Relaxed surfaces of MgCaSe2 (R-3m)

Miller indices refer to the conventional cell with roughly a = 4.0 Å, c = 19.7 Å. A slab's termination, or an adsorbate's site, needn't be the most stable one. Unless it was free, the lattice is the bulk crystal's, which may come from another functional.

A (10-14) slab (5 Ca, 5 Mg and 10 Se atoms), relaxed in r2SCAN:
20
Lattice="4.0343 0 0 0 8.0688 0 0 0 26.5837" pbc="T T F"
Se 0 4.164 7.457
Ca 2.017 2.003 7.596
Se 0 7.937 7.583
Mg 2.017 6.047 7.797
Mg 0 0.011 10.36
Ca 0 4.021 10.417
Se 2.017 6.159 10.416
Se 2.017 1.904 10.486
Se 0 0.118 13.213
Mg 2.017 2.017 13.292
Ca 2.017 6.052 13.292
Se 0 3.917 13.371
Se 2.017 2.131 16.098
Ca 0 0.013 16.167
Mg 0 4.023 16.224
Se 2.017 5.945 16.168
Mg 2.017 6.057 18.787
Ca 2.017 2.031 18.987
Se 0 4.166 19.001
Se 0 7.939 19.126
